Relaxed structures: Fm-3m PbS(111) on R-3m GeSb2Te4(0001)

2 cells of PbS(111) on 2 of GeSb2Te4(0001), with [10-1] along [1-210]; the film is strained by +1.3% and +1.3% in the plane and −1.6% along its normal. The learned potential PET-MAD placed the film on the substrate, for up to three pairs of terminations. DFT then relaxed up to 6 Å on each side of the interface, with the rest of the substrate held and the rest of the film rigid, and the same atoms of each slab alone.

The interface (4 Ge, 14 Pb, 14 S, 8 Sb and 16 Te atoms), relaxed in r2SCAN+rVV10:
56
Lattice="4.2598 0 0 0 7.3783 0 0 0 64" pbc="T T F"
Te 0.002 2.46 6.982
Te 2.132 6.149 6.982
Sb 2.136 1.232 8.681
Sb 0.006 4.921 8.681
Te 0.001 0.002 10.691
Te 2.131 3.692 10.691
Ge 0 2.459 12.348
Ge 2.13 6.149 12.348
Te 2.13 1.23 14.036
Te 0 4.919 14.036
Sb 0 0 16.045
Sb 2.13 3.689 16.045
Te 0 2.459 17.745
Te 2.13 6.149 17.745
Te 2.13 1.23 20.7
Te 0 4.919 20.7
Sb 0 0 22.4
Sb 2.13 3.689 22.4
Te 0 2.459 24.409
Te 2.13 6.149 24.409
Ge 2.13 1.23 26.098
Ge 0 4.919 26.098
Te 4.257 0.019 27.777
Te 2.128 3.683 27.797
Sb 2.126 6.181 29.73
Sb 4.257 2.46 29.841
Te 2.127 1.195 31.533
Te 4.254 4.981 31.47
Pb 2.116 3.821 33.975
S 4.246 2.582 35.253
S 2.114 6.075 35.345
Pb 2.113 1.251 37.002
Pb 4.244 5.016 36.962
S 4.245 0.085 38.645
S 2.114 3.62 38.693
Pb 4.244 2.477 40.356
Pb 2.114 6.166 40.356
S 2.114 1.247 42.044
S 4.244 4.936 42.044
Pb 4.244 0.017 43.732
Pb 2.114 3.707 43.732
S 4.244 2.477 45.42
S 2.114 6.166 45.42
Pb 2.114 1.247 47.108
Pb 4.244 4.936 47.108
S 4.244 0.017 48.796
S 2.114 3.707 48.796
Pb 4.244 2.477 50.484
Pb 2.114 6.166 50.484
S 2.116 1.355 52.147
S 4.247 4.839 52.228
Pb 2.116 3.7 53.877
Pb 4.247 7.349 53.88
S 2.12 6.314 55.486
S 4.247 2.267 55.687
Pb 2.117 1.069 56.991

The strained slab of Fm-3m PbS(111) alone (14 Pb and 14 S atoms), relaxed in r2SCAN+rVV10:
28
Lattice="4.2598 0 0 0 7.3783 0 0 0 38.4" pbc="T T F"
Pb 2.11 3.873 7.679
S 4.239 2.659 8.965
S 2.109 6.043 9.137
Pb 4.239 5.013 10.74
Pb 2.11 1.273 10.779
S 4.239 0.111 12.404
S 2.108 3.616 12.475
Pb 4.238 2.485 14.137
Pb 2.108 6.174 14.137
S 2.108 1.255 15.825
S 4.238 4.944 15.825
Pb 4.238 0.025 17.512
Pb 2.108 3.714 17.512
S 4.238 2.485 19.2
S 2.108 6.174 19.2
Pb 2.108 1.255 20.888
Pb 4.238 4.944 20.888
S 4.238 0.025 22.576
S 2.108 3.714 22.576
Pb 4.238 2.485 24.264
Pb 2.108 6.174 24.264
S 2.111 1.363 25.927
S 4.241 4.847 26.008
Pb 2.11 3.708 27.657
Pb 4.241 7.357 27.66
S 2.114 6.322 29.266
S 4.241 2.275 29.467
Pb 2.111 1.076 30.771
